Relaxed structures: Fddd TiGe2(001) on P21/c As2Se3(010)

5 cells of TiGe2(001) on 2 of As2Se3(010), with [3-10] along [100]; the film is strained by −0.6% and −2.5% in the plane and +1.0% along its normal. The learned potential PET-MAD placed the film on the substrate, for up to three pairs of terminations. DFT then relaxed up to 6 Å on each side of the interface, with the rest of the substrate held and the rest of the film rigid, and the same atoms of each slab alone.

The interface (40 As, 60 Ge, 60 Se and 30 Ti atoms), relaxed in r2SCAN+rVV10:
190
Lattice="-8.6126 0 0 -4.197 -12.1222 0 0 0 50.4" pbc="T T F"
Se -6.19 -1.753 6.979
Se -1.883 -1.753 6.979
Se -10.43 -7.161 7.134
Se -6.124 -7.161 7.134
As -4.65 -0.072 7.828
As -0.344 -0.072 7.828
As -8.87 -8.825 7.97
As -4.563 -8.825 7.97
Se -8.172 -4.483 8.027
Se -3.866 -4.483 8.027
Se -10.278 -10.549 8.967
Se -5.971 -10.549 8.967
As -6.758 -2.776 9.062
As -2.452 -2.776 9.062
As -6.758 -6.098 9.18
As -2.452 -6.098 9.18
Se -8.332 -1.118 9.886
Se -4.026 -1.118 9.886
Se -8.287 -7.797 10.063
Se -3.981 -7.797 10.063
Se -8.686 -4.201 11.963
Se -4.38 -4.201 11.963
Se -8.632 -10.938 12.247
Se -4.326 -10.938 12.247
As -10.194 -5.927 12.81
As -5.888 -5.927 12.81
As -10.201 -9.264 13.029
As -5.895 -9.264 13.029
Se -6.698 -1.472 13.075
Se -2.392 -1.472 13.075
Se -8.796 -7.533 14.035
Se -4.49 -7.533 14.035
As -8.103 -3.203 14.082
As -3.797 -3.203 14.082
As -12.293 -11.988 14.3
As -7.986 -11.988 14.3
Se -6.534 -4.877 14.863
Se -2.227 -4.877 14.863
Se -10.785 -10.262 15.147
Se -6.478 -10.262 15.147
Se -6.331 -1.86 16.954
Se -2.025 -1.86 16.954
Se -10.582 -7.246 17.238
Se -6.276 -7.246 17.238
As -4.823 -0.134 17.801
As -0.517 -0.134 17.801
As -9.013 -8.92 18.019
As -4.707 -8.92 18.019
Se -8.32 -4.589 18.066
Se -4.013 -4.589 18.066
Se -10.418 -10.65 19.026
Se -6.112 -10.65 19.026
As -6.914 -2.859 19.073
As -2.608 -2.859 19.073
As -6.922 -6.195 19.291
As -2.615 -6.195 19.291
Se -8.484 -1.185 19.854
Se -4.177 -1.185 19.854
Se -8.43 -7.921 20.138
Se -4.123 -7.921 20.138
Se -8.686 -4.201 21.945
Se -4.38 -4.201 21.945
Se -8.632 -10.938 22.23
Se -4.326 -10.938 22.23
As -10.194 -5.927 22.792
As -5.888 -5.927 22.792
As -10.201 -9.264 23.01
As -5.895 -9.264 23.01
Se -6.698 -1.472 23.057
Se -2.392 -1.472 23.057
Se -8.796 -7.533 24.017
Se -4.49 -7.533 24.017
As -8.103 -3.203 24.064
As -3.797 -3.203 24.064
As -12.293 -11.988 24.282
As -7.986 -11.988 24.282
Se -6.534 -4.877 24.845
Se -2.227 -4.877 24.845
Se -10.785 -10.262 25.129
Se -6.478 -10.262 25.129
Se -6.33 -2.028 27.031
Se -2.534 -2.199 27.204
Se -6.486 -7.376 27.325
Se -10.957 -7.242 27.362
As -0.975 -0.637 27.57
As -4.968 -9.232 27.717
As -9.499 -8.982 27.827
As -5.006 -0.184 27.836
Se -8.283 -4.693 28.322
Se -10.953 -10.779 28.541
Se -6.384 -10.935 28.694
As -6.872 -2.905 29.196
As -6.872 -6.321 29.444
As -2.946 -6.663 29.815
Se -4.695 -4.925 29.78
Se -8.358 -1.151 29.994
Se -4.482 -8.542 30.074
Se -4.383 -1.03 30.119
Se -8.619 -8.868 30.372
As -2.045 -3.526 30.74
Ge -7.164 -4.659 32.348
Ti -8.621 -2.264 32.338
Ge -11.265 -11.912 32.389
Ti -8.515 -11.924 32.362
Ge -5.693 -11.926 32.383
Ge -10.101 -9.487 32.371
Ge -2.759 -7.126 32.438
Ge -9.777 -4.982 32.391
Ti -4.272 -4.731 32.36
Ge -5.816 -2.292 32.358
Ge -2.903 -2.079 32.445
Ge -6.95 -9.556 32.472
Ti -4.214 -9.543 32.524
Ti -8.473 -7.205 32.473
Ge -5.76 -7.12 32.524
Ge -9.959 -11.961 34.627
Ge -7.068 -11.954 34.616
Ti -4.187 -11.938 34.613
Ti -8.539 -9.525 34.595
Ge -5.739 -4.672 34.564
Ge -2.801 -4.693 34.564
Ti -4.318 -2.263 34.625
Ge -1.411 -2.261 34.59
Ge -7.154 -2.24 34.608
Ge -11.403 -9.565 34.703
Ge -5.657 -9.513 34.711
Ge -9.967 -7.133 34.669
Ge -7.093 -7.128 34.699
Ti -4.234 -7.136 34.662
Ti -8.565 -4.67 34.714
Ge -7.826 -10.756 36.842
Ge -4.971 -5.886 36.84
Ti -2.107 -5.887 36.844
Ti -6.447 -3.483 36.841
Ge -3.578 -3.499 36.821
Ge -7.9 -1.058 36.832
Ge -5.014 -1.059 36.846
Ti -2.164 -1.065 36.833
Ti -10.675 -10.763 36.875
Ge -4.938 -10.769 36.859
Ge -9.249 -8.336 36.858
Ti -6.388 -8.33 36.897
Ge -3.522 -8.323 36.868
Ge -7.851 -5.897 36.871
Ge -9.314 -3.46 36.868
Ti -6.374 -10.752 39.036
Ti -10.703 -8.327 39.036
Ti -6.418 -5.903 39.036
Ti -2.134 -3.479 39.036
Ti -6.462 -1.054 39.036
Ge -9.248 -10.764 39.05
Ge -12.111 -10.743 39.053
Ge -7.826 -8.319 39.053
Ge -4.963 -8.339 39.05
Ge -9.291 -5.915 39.05
Ge -3.542 -5.894 39.053
Ge -7.87 -3.47 39.053
Ge -5.007 -3.49 39.05
Ge -0.723 -1.066 39.05
Ge -3.586 -1.045 39.053
Ge -11.377 -11.993 41.22
Ge -5.651 -11.939 41.216
Ge -7.093 -9.569 41.22
Ge -9.979 -9.514 41.216
Ge -5.695 -7.09 41.216
Ge -2.808 -7.144 41.22
Ge -10.023 -4.665 41.216
Ge -7.137 -4.72 41.22
Ge -2.852 -2.295 41.22
Ge -5.739 -2.241 41.216
Ti -8.517 -11.965 41.254
Ti -4.233 -9.54 41.254
Ti -8.561 -7.116 41.254
Ti -4.277 -4.691 41.254
Ti -8.605 -2.267 41.254
Ti -4.21 -11.964 43.305
Ti -8.538 -9.539 43.305
Ti -4.253 -7.115 43.305
Ti -8.581 -4.69 43.305
Ti -4.297 -2.266 43.305
Ge -10.065 -11.989 43.475
Ge -6.968 -11.946 43.465
Ge -5.78 -9.565 43.475
Ge -11.296 -9.522 43.465
Ge -10.109 -7.14 43.475
Ge -7.011 -7.098 43.465
Ge -5.824 -4.716 43.475
Ge -2.727 -4.673 43.465
Ge -1.54 -2.291 43.475
Ge -7.055 -2.249 43.465

The strained slab of Fddd TiGe2(001) alone (60 Ge and 30 Ti atoms), relaxed in r2SCAN+rVV10:
90
Lattice="-8.6126 0 0 -4.197 -12.1222 0 0 0 25.6" pbc="T T F"
Ge -5.138 -2.35 7.03
Ge -5.145 -7.182 7.122
Ge -7.778 -4.648 7.074
Ge -1.644 -4.74 7.33
Ge -10.208 -9.93 7.448
Ge -7.102 -9.261 7.434
Ge -2.614 -7.278 7.415
Ge -2.677 -2.092 7.386
Ge -5.816 -11.758 7.499
Ge -6.92 -0.401 7.494
Ti -8.484 -11.961 7.647
Ti -4.257 -9.563 7.618
Ti -8.586 -7.074 7.584
Ti -4.29 -4.752 7.595
Ti -8.68 -2.271 7.621
Ge -7.127 -2.379 9.627
Ti -4.229 -11.957 9.7
Ge -11.389 -9.581 9.717
Ti -8.58 -9.594 9.704
Ge -5.743 -9.509 9.679
Ge -10.023 -7.157 9.723
Ti -4.205 -7.155 9.698
Ge -7.087 -7.109 9.659
Ti -8.635 -4.732 9.686
Ge -5.738 -4.714 9.679
Ge -2.818 -4.705 9.704
Ti -4.291 -2.272 9.689
Ge -1.476 -2.274 9.733
Ge -9.96 -11.979 9.752
Ge -7.047 -11.996 9.753
Ti -10.7 -10.79 11.927
Ge -7.824 -10.774 11.924
Ge -4.937 -10.772 11.908
Ge -9.259 -8.354 11.913
Ti -6.395 -8.337 11.915
Ge -3.551 -8.346 11.922
Ge -7.865 -5.944 11.896
Ge -4.99 -5.91 11.889
Ti -2.123 -5.931 11.934
Ge -9.304 -3.513 11.915
Ti -6.454 -3.505 11.913
Ge -3.588 -3.501 11.904
Ge -7.911 -1.108 11.863
Ge -5.029 -1.093 11.926
Ti -2.166 -1.077 11.948
Ge -12.122 -10.767 14.112
Ge -9.259 -10.788 14.11
Ti -6.386 -10.776 14.095
Ti -10.714 -8.352 14.095
Ge -4.975 -8.364 14.11
Ge -7.838 -8.343 14.112
Ge -9.303 -5.939 14.11
Ti -6.43 -5.927 14.095
Ge -3.553 -5.918 14.112
Ge -7.881 -3.494 14.112
Ge -5.019 -3.515 14.11
Ti -2.145 -3.503 14.095
Ti -6.473 -1.079 14.095
Ge -3.597 -1.07 14.112
Ge -0.734 -1.09 14.11
Ge -11.389 -12.017 16.279
Ti -8.529 -11.989 16.313
Ge -5.662 -11.963 16.275
Ge -7.104 -9.593 16.279
Ti -4.244 -9.565 16.313
Ge -9.991 -9.539 16.275
Ge -2.82 -7.168 16.279
Ti -8.572 -7.14 16.313
Ge -5.706 -7.114 16.275
Ge -10.034 -4.69 16.275
Ge -7.148 -4.744 16.279
Ti -4.288 -4.716 16.313
Ti -8.616 -2.291 16.313
Ge -5.75 -2.265 16.275
Ge -2.864 -2.32 16.279
Ti -4.221 -11.988 18.364
Ti -8.549 -9.563 18.364
Ti -4.265 -7.139 18.364
Ti -8.593 -4.715 18.364
Ti -4.309 -2.29 18.364
Ge -10.076 -12.013 18.535
Ge -6.979 -11.971 18.524
Ge -5.792 -9.589 18.535
Ge -11.307 -9.546 18.524
Ge -10.12 -7.164 18.535
Ge -7.023 -7.122 18.524
Ge -5.836 -4.74 18.535
Ge -2.738 -4.697 18.524
Ge -7.067 -2.273 18.524
Ge -1.551 -2.316 18.535
